Relaxed structures from a DFT study of interstitial N in BN (F-43m)

They can include metastable forms, forms that only their symmetry keeps from distorting, and reference structures, such as a clean host or a free molecule. Many lattices were held, and may come from another functional. Learned potentials proposed many of the starting structures, and made any amorphous part.

A supercell with the defect (108 B and 109 N atoms, charge +1, net moment 2 μB), relaxed in HSE06:
217
Lattice="0 10.8294 0 -10.8294 0 0 0 0 10.8294" pbc="T T T"
B -3.613 0.003 0.003
B -9.036 1.81 0.005
B -1.809 1.809 0.01
B -7.219 3.609 -0.001
B -3.611 3.611 0.001
B -0.003 3.613 0.003
B -9.022 5.412 0.003
B -5.414 5.414 0.001
B -10.818 7.215 0.005
B -7.215 7.215 0.01
B -5.411 9.022 0.003
B -1.81 9.036 0.005
B -7.215 10.818 0.005
B -0.089 0.089 0.22
B -8.936 8.936 0.22
N -6.322 0.901 0.9
N -2.713 0.905 0.91
N -8.123 2.703 0.9
N -4.514 2.708 0.9
N -0.905 2.713 0.91
N -9.927 4.512 0.902
N -6.316 4.51 0.9
N -2.708 4.515 0.9
N -8.119 6.311 0.91
N -4.51 6.316 0.9
N -0.901 6.322 0.9
N -6.311 8.119 0.91
N -2.703 8.123 0.9
N -4.512 9.927 0.902
N -9.931 0.957 0.986
N -9.923 8.067 0.986
N -8.067 9.923 0.986
N -0.957 9.931 0.986
B -5.411 0.001 1.808
B -7.216 1.808 1.808
B -3.616 1.812 1.807
B -9.024 3.614 1.808
B -5.414 3.611 1.804
B -1.812 3.616 1.807
B -7.213 5.408 1.807
B -3.611 5.414 1.804
B -0.001 5.411 1.808
B -5.408 7.213 1.807
B -1.808 7.217 1.807
B -3.613 9.024 1.808
B -9.009 0.016 1.864
B -1.846 0.009 1.854
B -0.009 1.846 1.854
B -9.015 7.179 1.854
B -7.178 9.015 1.854
B -0.016 9.009 1.864
N -8.112 0.912 2.728
N -4.515 0.906 2.706
N -0.914 0.915 2.729
N -9.927 2.727 2.727
N -6.315 2.709 2.705
N -2.712 2.712 2.708
N -8.118 4.51 2.706
N -4.512 4.512 2.706
N -0.906 4.515 2.706
N -9.927 6.297 2.727
N -6.312 6.312 2.708
N -2.709 6.315 2.705
N -8.11 8.11 2.729
N -4.51 8.118 2.706
N -0.912 8.112 2.728
N -9.927 9.927 2.728
N -6.297 9.927 2.727
N -2.727 9.927 2.727
B -7.206 0.004 3.622
B -3.621 0.003 3.617
B -0.007 0.007 3.623
B -9.02 1.819 3.622
B -5.412 1.81 3.608
B -1.815 1.815 3.619
B -7.215 3.612 3.608
B -3.612 3.613 3.61
B -0.003 3.621 3.617
B -9.022 5.403 3.617
B -5.412 5.412 3.61
B -1.81 5.412 3.608
B -7.209 7.209 3.619
B -3.612 7.215 3.608
B -0.004 7.206 3.622
B -9.018 9.018 3.623
B -5.403 9.022 3.617
B -1.819 9.02 3.622
N -9.927 0.91 4.512
N -6.308 0.908 4.512
N -2.716 0.908 4.512
N -8.116 2.717 4.512
N -4.512 2.71 4.512
N -0.908 2.717 4.512
N -9.927 4.512 4.512
N -6.314 4.512 4.512
N -2.71 4.512 4.512
N -8.116 6.308 4.512
N -4.512 6.314 4.512
N -0.908 6.308 4.512
N -9.927 8.115 4.512
N -6.308 8.116 4.512
N -2.716 8.116 4.512
N -8.114 9.927 4.512
N -4.512 9.927 4.512
N -0.91 9.927 4.512
B -9.018 0.007 5.402
B -5.403 0.003 5.408
B -1.819 0.004 5.403
B -7.209 1.815 5.406
B -3.612 1.81 5.416
B -0.004 1.819 5.403
B -9.022 3.621 5.408
B -5.412 3.613 5.414
B -1.81 3.612 5.416
B -7.215 5.412 5.416
B -3.612 5.412 5.414
B -0.003 5.403 5.408
B -9.02 7.206 5.403
B -5.412 7.215 5.416
B -1.815 7.209 5.406
B -7.206 9.02 5.403
B -3.621 9.022 5.408
B -0.007 9.018 5.402
N -8.11 0.914 6.295
N -4.51 0.906 6.318
N -0.912 0.912 6.296
N -9.927 2.727 6.297
N -6.312 2.712 6.317
N -2.709 2.709 6.319
N -8.118 4.515 6.318
N -4.512 4.512 6.319
N -0.906 4.51 6.318
N -9.927 6.297 6.297
N -6.315 6.315 6.319
N -2.712 6.312 6.317
N -8.112 8.112 6.296
N -4.515 8.118 6.318
N -0.914 8.11 6.295
N -9.927 9.927 6.296
N -6.297 9.927 6.297
N -2.727 9.927 6.297
B -7.179 0.009 7.17
B -3.613 0.001 7.216
B -0.016 0.015 7.161
B -9.015 1.846 7.171
B -5.408 1.812 7.217
B -1.808 1.808 7.217
B -7.213 3.616 7.217
B -3.611 3.611 7.221
B -0.001 3.614 7.216
B -9.024 5.411 7.216
B -5.414 5.414 7.221
B -1.812 5.408 7.217
B -7.216 7.216 7.217
B -3.616 7.213 7.217
B -0.009 7.179 7.171
B -9.009 9.009 7.161
B -5.411 9.024 7.216
B -1.846 9.015 7.17
N -9.923 0.957 8.038
N -9.931 8.067 8.038
N -8.067 9.931 8.038
N -0.957 9.923 8.038
N -6.311 0.905 8.114
N -2.703 0.901 8.125
N -8.119 2.713 8.114
N -4.51 2.708 8.124
N -0.901 2.703 8.125
N -9.927 4.512 8.122
N -6.316 4.515 8.124
N -2.708 4.51 8.124
N -8.123 6.322 8.125
N -4.514 6.316 8.124
N -0.905 6.311 8.114
N -6.322 8.123 8.125
N -2.713 8.119 8.114
N -4.512 9.927 8.122
B -8.936 0.089 8.804
B -0.089 8.936 8.804
B -5.411 0.003 9.022
B -10.818 1.81 9.02
B -7.215 1.809 9.014
B -3.609 1.805 9.025
B -9.022 3.613 9.022
B -5.414 3.611 9.024
B -1.805 3.609 9.025
B -7.219 5.416 9.025
B -3.611 5.414 9.024
B -0.003 5.412 9.022
B -9.036 7.215 9.02
B -5.416 7.219 9.025
B -1.81 7.215 9.014
B -7.215 9.036 9.019
B -3.613 9.022 9.022
B -1.81 10.818 9.02
N -9.927 9.927 9.306
N -8.149 0.876 9.909
N -4.512 0.902 9.927
N -0.876 0.876 9.945
N -9.927 2.705 9.927
N -6.321 2.703 9.924
N -2.703 2.703 9.929
N -8.122 4.512 9.927
N -4.512 4.512 9.927
N -0.902 4.512 9.927
N -9.927 6.32 9.927
N -6.321 6.321 9.929
N -2.703 6.321 9.924
N -8.148 8.149 9.945
N -4.512 8.123 9.927
N -0.876 8.149 9.908
N -6.32 9.927 9.927
N -2.705 9.927 9.927
N -9.927 9.927 10.548
B -5.416 1.805 10.828
B -1.805 5.416 10.828
B -3.609 7.219 10.828
